Relaxed surfaces of Ni2Al6Pd6CuAu3 (Cm)

Miller indices refer to the conventional cell with roughly a = 8.3 Å, b = 8.2 Å, c = 15.1 Å, beta = 98.0°. A slab's termination, or an adsorbate's site, needn't be the most stable one. Unless it was free, the lattice is the bulk crystal's, which may come from another functional.

A (001) slab (12 Al, 6 Au, 2 Cu, 4 Ni and 12 Pd atoms), relaxed in RPBE with the first 20 atoms held:
36
Lattice="5.9891 0 0 -0.0128 5.9891 0 0 0 27.4224" pbc="T T F"
Au 1.445 1.534 5.949
Au 1.446 4.533 5.91
Au 4.445 4.541 5.949
Cu 4.459 1.527 6.19
Pd 2.959 0.044 7.915
Pd 5.946 0.043 7.925
Pd 2.954 3.029 7.904
Pd 5.939 3.03 7.915
Al 1.462 1.542 9.4
Al 4.444 1.542 9.404
Al 1.454 4.525 9.397
Al 4.437 4.524 9.4
Ni 2.954 0.037 10.844
Ni 5.952 0.037 10.841
Ni 5.946 3.035 10.844
Ni 2.946 3.036 10.852
Al 1.456 1.538 12.238
Al 4.447 1.538 12.238
Al 1.449 4.531 12.238
Al 4.442 4.53 12.238
Pd 2.958 0.042 13.893
Pd 5.947 0.042 13.888
Pd 2.951 3.031 13.897
Pd 5.94 3.031 13.893
Al 1.453 1.535 15.536
Al 1.447 4.533 15.516
Al 4.444 4.532 15.536
Al 4.45 1.535 15.561
Pd 2.954 0.038 17.02
Pd 5.95 0.039 17.023
Pd 2.948 3.035 17.018
Pd 5.945 3.035 17.02
Cu 4.447 1.538 18.734
Au 1.457 1.537 18.993
Au 1.449 4.531 19.036
Au 4.442 4.529 18.993

A (001) slab with H added as an adsorbate (24 Al, 12 Au, 4 Cu, 1 H, 8 Ni and 24 Pd atoms), relaxed in RPBE with the first 40 atoms held:
73
Lattice="5.9763 5.9891 0 -6.002 5.9891 0 0 0 27.4224" pbc="T T F"
Au 1.445 1.534 5.949
Au -4.543 4.533 5.91
Au -1.544 4.541 5.949
Au 1.446 4.533 5.91
Au 4.445 4.541 5.949
Au 1.432 7.523 5.949
Cu -1.53 1.527 6.19
Cu -1.543 7.516 6.19
Pd -0.043 0.043 7.925
Pd -3.035 3.029 7.904
Pd -0.051 3.03 7.915
Pd 2.954 3.029 7.904
Pd -3.043 6.033 7.915
Pd -0.056 6.032 7.925
Pd 2.946 6.033 7.915
Pd -0.063 9.019 7.915
Al -1.546 1.542 9.404
Al 1.462 1.542 9.4
Al -4.535 4.525 9.397
Al -1.552 4.524 9.4
Al 1.454 4.525 9.397
Al 4.437 4.524 9.4
Al -1.558 7.531 9.404
Al 1.449 7.531 9.4
Ni -0.037 0.037 10.841
Ni -0.043 3.035 10.844
Ni -3.048 6.026 10.844
Ni -0.05 6.026 10.841
Ni 2.941 6.026 10.844
Ni -0.056 9.024 10.844
Ni -3.043 3.036 10.852
Ni 2.946 3.036 10.852
Al -1.542 1.538 12.238
Al 1.456 1.538 12.238
Al -4.54 4.531 12.238
Al -1.548 4.53 12.238
Al 1.449 4.531 12.238
Al 4.442 4.53 12.238
Al -1.555 7.527 12.238
Al 1.443 7.527 12.238
Pd -0.052 3.036 13.833
Pd -0.058 6.03 13.831
Pd -0.044 0.049 13.898
Pd -3.038 3.032 13.889
Pd 2.949 3.033 13.895
Pd -3.046 6.034 13.886
Pd 2.944 6.032 13.893
Pd -0.063 9.015 13.901
Al 1.44 1.552 15.523
Al -4.534 4.533 15.501
Al -1.518 4.535 15.53
Al 1.409 4.534 15.507
Al 4.437 4.533 15.522
Al 1.43 7.514 15.523
Al -1.532 1.552 15.551
Al -1.546 7.514 15.551
Pd -0.038 0.044 16.999
Pd -3.022 3.048 17.005
Pd 2.921 3.048 16.997
Pd -3.032 6.022 17.005
Pd 2.916 6.02 16.998
Pd -0.057 9.022 17
Pd -0.05 3.026 17.061
Pd -0.057 6.045 17.06
Cu 4.396 7.475 18.716
Cu -1.596 7.581 18.715
Au 1.496 1.502 18.977
Au 4.431 4.535 18.96
Au 1.482 7.566 18.977
Au 1.427 10.524 19.009
Au -1.611 4.533 19.061
Au 1.508 4.534 19.114
H -0.072 4.534 19.928

A (001) slab with H added as an adsorbate (24 Al, 12 Au, 4 Cu, 1 H, 8 Ni and 24 Pd atoms), relaxed in RPBE with the first 40 atoms held:
73
Lattice="5.9763 5.9891 0 -6.002 5.9891 0 0 0 27.4224" pbc="T T F"
Au 1.445 1.534 5.949
Au -4.543 4.533 5.91
Au -1.544 4.541 5.949
Au 1.446 4.533 5.91
Au 4.445 4.541 5.949
Au 1.432 7.523 5.949
Cu -1.53 1.527 6.19
Cu -1.543 7.516 6.19
Pd -0.043 0.043 7.925
Pd -3.035 3.029 7.904
Pd -0.051 3.03 7.915
Pd 2.954 3.029 7.904
Pd -3.043 6.033 7.915
Pd -0.056 6.032 7.925
Pd 2.946 6.033 7.915
Pd -0.063 9.019 7.915
Al -1.546 1.542 9.404
Al 1.462 1.542 9.4
Al -4.535 4.525 9.397
Al -1.552 4.524 9.4
Al 1.454 4.525 9.397
Al 4.437 4.524 9.4
Al -1.558 7.531 9.404
Al 1.449 7.531 9.4
Ni -0.037 0.037 10.841
Ni -0.043 3.035 10.844
Ni -3.048 6.026 10.844
Ni -0.05 6.026 10.841
Ni 2.941 6.026 10.844
Ni -0.056 9.024 10.844
Ni -3.043 3.036 10.852
Ni 2.946 3.036 10.852
Al -1.542 1.538 12.238
Al 1.456 1.538 12.238
Al -4.54 4.531 12.238
Al -1.548 4.53 12.238
Al 1.449 4.531 12.238
Al 4.442 4.53 12.238
Al -1.555 7.527 12.238
Al 1.443 7.527 12.238
Pd -0.049 3.029 13.845
Pd 5.933 6.031 13.841
Pd 2.953 3.029 13.9
Pd -3.043 6.03 13.896
Pd -0.053 6.027 13.902
Pd 2.944 6.031 13.889
Pd -0.059 9.022 13.905
Pd 2.937 9.017 13.893
Al -1.514 1.533 15.545
Al 1.422 1.533 15.53
Al -1.544 4.528 15.523
Al 1.445 4.528 15.507
Al 4.445 4.532 15.523
Al 1.46 7.523 15.532
Al 1.432 10.521 15.507
Al -1.567 7.523 15.554
Pd -3.007 3.022 17.018
Pd 2.913 3.02 17.01
Pd -0.054 3.065 17.023
Pd -3.083 6.037 17.012
Pd -0.049 6.037 16.999
Pd 2.977 6.035 17.019
Pd 5.928 5.993 17.025
Pd -0.055 9.01 16.998
Cu -1.629 7.525 18.715
Cu -1.486 1.536 18.823
Au 1.41 1.535 19.024
Au -1.555 4.617 18.975
Au 1.457 4.587 19.013
Au 1.481 7.523 18.974
Au -1.567 10.426 18.976
Au 1.444 10.459 19.013
H -0.124 1.536 19.85

A (001) slab with H added as an adsorbate (24 Al, 12 Au, 4 Cu, 1 H, 8 Ni and 24 Pd atoms), relaxed in RPBE with the first 32 atoms held:
73
Lattice="5.9763 5.9891 0 -6.002 5.9891 0 0 0 27.4224" pbc="T T F"
Au 1.47 1.542 5.928
Au -4.539 4.529 5.891
Au -1.552 4.516 5.928
Au 1.45 4.529 5.891
Au 4.437 4.516 5.928
Au 1.457 7.531 5.928
Cu -1.556 1.553 6.177
Cu -1.569 7.542 6.177
Pd -0.047 0.047 7.886
Pd -3.037 3.031 7.92
Pd -0.051 3.03 7.903
Pd 2.952 3.031 7.92
Pd -3.043 6.034 7.903
Pd -0.06 6.036 7.886
Pd 2.946 6.034 7.903
Pd -0.064 9.019 7.903
Al -1.533 1.53 9.389
Al 1.443 1.529 9.385
Al -4.551 4.542 9.38
Al -1.539 4.543 9.385
Al 1.438 4.542 9.38
Al 4.45 4.543 9.385
Al -1.546 7.519 9.389
Al 1.43 7.519 9.385
Pd -3.043 3.036 11.036
Pd -0.047 3.036 11.044
Pd 2.946 3.036 11.036
Pd -3.049 6.029 11.044
Pd 2.94 6.029 11.044
Pd -0.059 9.025 11.044
Pd -0.04 0.04 11.06
Pd -0.053 6.029 11.06
Al -1.543 1.54 12.678
Al 1.454 1.54 12.681
Al -1.553 4.538 12.68
Al 1.452 4.536 12.676
Al 4.436 4.522 12.68
Al -1.557 7.529 12.684
Al 1.442 7.529 12.683
Al 1.438 10.513 12.677
Ni -3.031 3.033 14.095
Ni -0.052 3.043 14.068
Ni 2.94 3.032 14.1
Ni -3.056 6.033 14.1
Ni -0.054 6.037 14.107
Ni 2.952 6.032 14.095
Ni 5.931 6.022 14.07
Ni -0.06 9.017 14.107
Al -1.519 1.538 15.533
Al 1.425 1.538 15.521
Al -1.548 4.539 15.516
Al 1.446 4.537 15.506
Al 4.441 4.526 15.516
Al -1.57 7.527 15.54
Al 1.459 7.527 15.522
Al 1.433 10.516 15.506
Pd -3.007 3.026 17.02
Pd 2.912 3.023 17.013
Pd -0.056 3.069 17.021
Pd -3.083 6.043 17.013
Pd -0.052 6.044 17.002
Pd 2.975 6.039 17.019
Pd 5.927 5.996 17.019
Pd -0.058 9.01 17.003
Cu -1.64 7.528 18.723
Cu -1.491 1.537 18.822
Au 1.414 1.538 19.023
Au 4.435 4.447 18.973
Au -1.555 4.619 18.973
Au 1.453 4.591 19.01
Au 1.485 7.527 18.973
Au 1.441 10.464 19.01
H -0.125 1.537 19.836

A (001) slab with H added as an adsorbate (24 Al, 12 Au, 4 Cu, 1 H, 8 Ni and 24 Pd atoms), relaxed in RPBE with the first 40 atoms held:
73
Lattice="5.9763 5.9891 0 -6.002 5.9891 0 0 0 27.4224" pbc="T T F"
Au 1.445 1.534 5.949
Au -4.543 4.533 5.91
Au -1.544 4.541 5.949
Au 1.446 4.533 5.91
Au 4.445 4.541 5.949
Au 1.432 7.523 5.949
Cu -1.53 1.527 6.19
Cu -1.543 7.516 6.19
Pd -0.043 0.043 7.925
Pd -3.035 3.029 7.904
Pd -0.051 3.03 7.915
Pd 2.954 3.029 7.904
Pd -3.043 6.033 7.915
Pd -0.056 6.032 7.925
Pd 2.946 6.033 7.915
Pd -0.063 9.019 7.915
Al -1.546 1.542 9.404
Al 1.462 1.542 9.4
Al -4.535 4.525 9.397
Al -1.552 4.524 9.4
Al 1.454 4.525 9.397
Al 4.437 4.524 9.4
Al -1.558 7.531 9.404
Al 1.449 7.531 9.4
Ni -0.037 0.037 10.841
Ni -0.043 3.035 10.844
Ni -3.048 6.026 10.844
Ni -0.05 6.026 10.841
Ni 2.941 6.026 10.844
Ni -0.056 9.024 10.844
Ni -3.043 3.036 10.852
Ni 2.946 3.036 10.852
Al -1.542 1.538 12.238
Al 1.456 1.538 12.238
Al -4.54 4.531 12.238
Al -1.548 4.53 12.238
Al 1.449 4.531 12.238
Al 4.442 4.53 12.238
Al -1.555 7.527 12.238
Al 1.443 7.527 12.238
Pd 2.953 3.03 13.839
Pd -0.048 0.048 13.888
Pd -3.038 3.032 13.907
Pd -0.05 3.025 13.893
Pd -3.049 6.028 13.865
Pd -0.051 6.027 13.882
Pd 2.951 6.033 13.893
Pd -0.059 9.025 13.865
Al 1.447 1.523 15.532
Al -4.552 4.543 15.506
Al -1.543 4.531 15.52
Al 1.45 4.529 15.499
Al 4.456 4.539 15.532
Al -1.561 7.534 15.524
Al 1.442 7.523 15.52
Al -1.526 1.523 15.574
Pd -3.043 3.037 16.996
Pd -0.033 3.025 17.02
Pd 2.932 3.051 16.97
Pd -3.044 6.025 16.999
Pd -0.072 6.048 17.004
Pd 2.951 6.015 17.02
Pd -0.055 9.021 16.999
Pd -0.032 0.031 17.102
Cu -1.551 1.548 18.716
Cu -1.531 7.504 18.795
Au -4.534 4.524 19.023
Au -1.56 4.524 18.972
Au 1.373 4.606 19.026
Au 1.449 7.54 18.972
Au -4.382 7.598 19.027
Au -1.631 10.355 19.027
H -2.6 8.571 19.528

A (001) slab with O added as an adsorbate (24 Al, 12 Au, 4 Cu, 8 Ni, 1 O and 24 Pd atoms), relaxed in RPBE with the first 40 atoms held:
73
Lattice="5.9763 5.9891 0 -6.002 5.9891 0 0 0 27.4224" pbc="T T F"
Au 1.445 1.534 5.949
Au -4.543 4.533 5.91
Au -1.544 4.541 5.949
Au 1.446 4.533 5.91
Au 4.445 4.541 5.949
Au 1.432 7.523 5.949
Cu -1.53 1.527 6.19
Cu -1.543 7.516 6.19
Pd -0.043 0.043 7.925
Pd -3.035 3.029 7.904
Pd -0.051 3.03 7.915
Pd 2.954 3.029 7.904
Pd -3.043 6.033 7.915
Pd -0.056 6.032 7.925
Pd 2.946 6.033 7.915
Pd -0.063 9.019 7.915
Al -1.546 1.542 9.404
Al 1.462 1.542 9.4
Al -4.535 4.525 9.397
Al -1.552 4.524 9.4
Al 1.454 4.525 9.397
Al 4.437 4.524 9.4
Al -1.558 7.531 9.404
Al 1.449 7.531 9.4
Ni -0.037 0.037 10.841
Ni -0.043 3.035 10.844
Ni -3.048 6.026 10.844
Ni -0.05 6.026 10.841
Ni 2.941 6.026 10.844
Ni -0.056 9.024 10.844
Ni -3.043 3.036 10.852
Ni 2.946 3.036 10.852
Al -1.542 1.538 12.238
Al 1.456 1.538 12.238
Al -4.54 4.531 12.238
Al -1.548 4.53 12.238
Al 1.449 4.531 12.238
Al 4.442 4.53 12.238
Al -1.555 7.527 12.238
Al 1.443 7.527 12.238
Pd -0.037 0.038 13.901
Pd -0.048 3.026 13.889
Pd 2.953 3.036 13.881
Pd -3.039 6.032 13.869
Pd -0.06 6.032 13.863
Pd 2.941 6.028 13.903
Pd -0.063 9.024 13.877
Pd 2.937 9.015 13.892
Al -1.539 1.548 15.542
Al 1.465 1.534 15.526
Al -4.537 4.531 15.509
Al 1.441 4.534 15.506
Al 4.445 4.508 15.53
Al -1.544 4.551 15.537
Al 1.43 7.523 15.526
Al -1.55 7.513 15.553
Pd 2.957 3.007 17.014
Pd -3.036 3.055 16.99
Pd -0.049 3.055 16.991
Pd -3.066 6.032 17.012
Pd -0.031 6.033 17.017
Pd 2.953 6.023 16.98
Pd 5.926 6.025 16.983
Pd -0.064 8.995 17.02
Cu -1.54 1.63 18.718
Cu -1.565 7.571 18.867
Au 1.347 1.535 18.957
Au -1.543 4.453 19.026
Au 1.516 4.519 18.987
Au 4.444 4.523 18.961
Au 1.562 7.523 18.96
Au 1.373 10.509 18.987
O -1.548 6.226 20.094

A (001) slab with O added as an adsorbate (24 Al, 12 Au, 4 Cu, 8 Ni, 1 O and 24 Pd atoms), relaxed in RPBE with the first 32 atoms held:
73
Lattice="5.9763 5.9891 0 -6.002 5.9891 0 0 0 27.4224" pbc="T T F"
Au 1.47 1.542 5.928
Au -4.539 4.529 5.891
Au -1.552 4.516 5.928
Au 1.45 4.529 5.891
Au 4.437 4.516 5.928
Au 1.457 7.531 5.928
Cu -1.556 1.553 6.177
Cu -1.569 7.542 6.177
Pd -0.047 0.047 7.886
Pd -3.037 3.031 7.92
Pd -0.051 3.03 7.903
Pd 2.952 3.031 7.92
Pd -3.043 6.034 7.903
Pd -0.06 6.036 7.886
Pd 2.946 6.034 7.903
Pd -0.064 9.019 7.903
Al -1.533 1.53 9.389
Al 1.443 1.529 9.385
Al -4.551 4.542 9.38
Al -1.539 4.543 9.385
Al 1.438 4.542 9.38
Al 4.45 4.543 9.385
Al -1.546 7.519 9.389
Al 1.43 7.519 9.385
Pd -3.043 3.036 11.036
Pd -0.047 3.036 11.044
Pd 2.946 3.036 11.036
Pd -3.049 6.029 11.044
Pd 2.94 6.029 11.044
Pd -0.059 9.025 11.044
Pd -0.04 0.04 11.06
Pd -0.053 6.029 11.06
Al 1.456 1.538 12.689
Al -4.535 4.535 12.68
Al -1.552 4.531 12.689
Al 1.448 4.53 12.683
Al 4.438 4.534 12.686
Al -1.556 7.53 12.68
Al 1.446 7.529 12.686
Al 4.43 7.526 12.688
Ni -0.046 0.05 14.108
Ni -3.032 3.029 14.109
Ni -0.049 3.033 14.108
Ni 2.941 3.038 14.095
Ni -3.037 6.041 14.099
Ni -0.051 6.024 14.096
Ni 2.934 6.023 14.116
Ni -0.054 9.03 14.09
Al 1.448 1.549 15.542
Al -4.532 4.542 15.499
Al -1.536 4.526 15.542
Al 1.44 4.526 15.536
Al 4.435 4.53 15.524
Al -1.556 7.525 15.525
Al 1.439 7.521 15.524
Al -1.532 1.548 15.554
Pd -0.038 0.04 17.001
Pd -3.042 3.037 17.003
Pd 2.956 3.025 17.023
Pd -3.055 6.023 16.981
Pd -0.063 6.038 17.021
Pd 2.95 6.039 17.008
Pd -0.076 9.009 16.984
Pd -0.037 3.045 17.074
Cu -1.469 1.61 18.748
Cu -1.39 7.692 18.895
Au -1.637 4.534 19.013
Au 1.469 4.555 18.997
Au 4.43 4.567 18.97
Au -4.548 7.437 19.013
Au 1.475 7.515 18.97
Au 1.326 10.414 19.001
O -2.512 6.561 19.812

A (001) slab with O added as an adsorbate (24 Al, 12 Au, 4 Cu, 8 Ni, 1 O and 24 Pd atoms), relaxed in RPBE with the first 40 atoms held:
73
Lattice="5.9763 5.9891 0 -6.002 5.9891 0 0 0 27.4224" pbc="T T F"
Au 1.445 1.534 5.949
Au -4.543 4.533 5.91
Au -1.544 4.541 5.949
Au 1.446 4.533 5.91
Au 4.445 4.541 5.949
Au 1.432 7.523 5.949
Cu -1.53 1.527 6.19
Cu -1.543 7.516 6.19
Pd -0.043 0.043 7.925
Pd -3.035 3.029 7.904
Pd -0.051 3.03 7.915
Pd 2.954 3.029 7.904
Pd -3.043 6.033 7.915
Pd -0.056 6.032 7.925
Pd 2.946 6.033 7.915
Pd -0.063 9.019 7.915
Al -1.546 1.542 9.404
Al 1.462 1.542 9.4
Al -4.535 4.525 9.397
Al -1.552 4.524 9.4
Al 1.454 4.525 9.397
Al 4.437 4.524 9.4
Al -1.558 7.531 9.404
Al 1.449 7.531 9.4
Ni -0.037 0.037 10.841
Ni -0.043 3.035 10.844
Ni -3.048 6.026 10.844
Ni -0.05 6.026 10.841
Ni 2.941 6.026 10.844
Ni -0.056 9.024 10.844
Ni -3.043 3.036 10.852
Ni 2.946 3.036 10.852
Al -1.542 1.538 12.238
Al 1.456 1.538 12.238
Al -4.54 4.531 12.238
Al -1.548 4.53 12.238
Al 1.449 4.531 12.238
Al 4.442 4.53 12.238
Al -1.555 7.527 12.238
Al 1.443 7.527 12.238
Pd -0.044 0.044 13.89
Pd -3.045 3.039 13.917
Pd -0.055 3.023 13.901
Pd 2.956 3.027 13.878
Pd -3.052 6.025 13.876
Pd -0.05 6.026 13.873
Pd 2.953 6.038 13.901
Pd -0.055 9.028 13.876
Al 1.444 1.516 15.547
Al -4.554 4.544 15.54
Al -1.552 4.538 15.529
Al 1.452 4.527 15.49
Al 4.463 4.541 15.547
Al -1.557 7.53 15.526
Al 1.435 7.531 15.529
Al -1.523 1.52 15.573
Pd 2.936 3.047 16.945
Pd -3.034 3.027 16.992
Pd -0.038 3.034 16.996
Pd -3.04 6.039 17.017
Pd 2.942 6.021 16.996
Pd -0.074 6.05 16.984
Pd -0.069 9.016 17.017
Pd -0.028 0.028 17.104
Cu -1.491 1.488 18.733
Cu -1.414 7.387 18.872
Au 1.504 1.641 19.004
Au -4.509 4.499 18.999
Au -1.558 4.488 18.966
Au 4.339 4.482 19.004
Au 1.34 4.64 18.992
Au 1.485 7.537 18.966
O -2.506 8.477 19.883
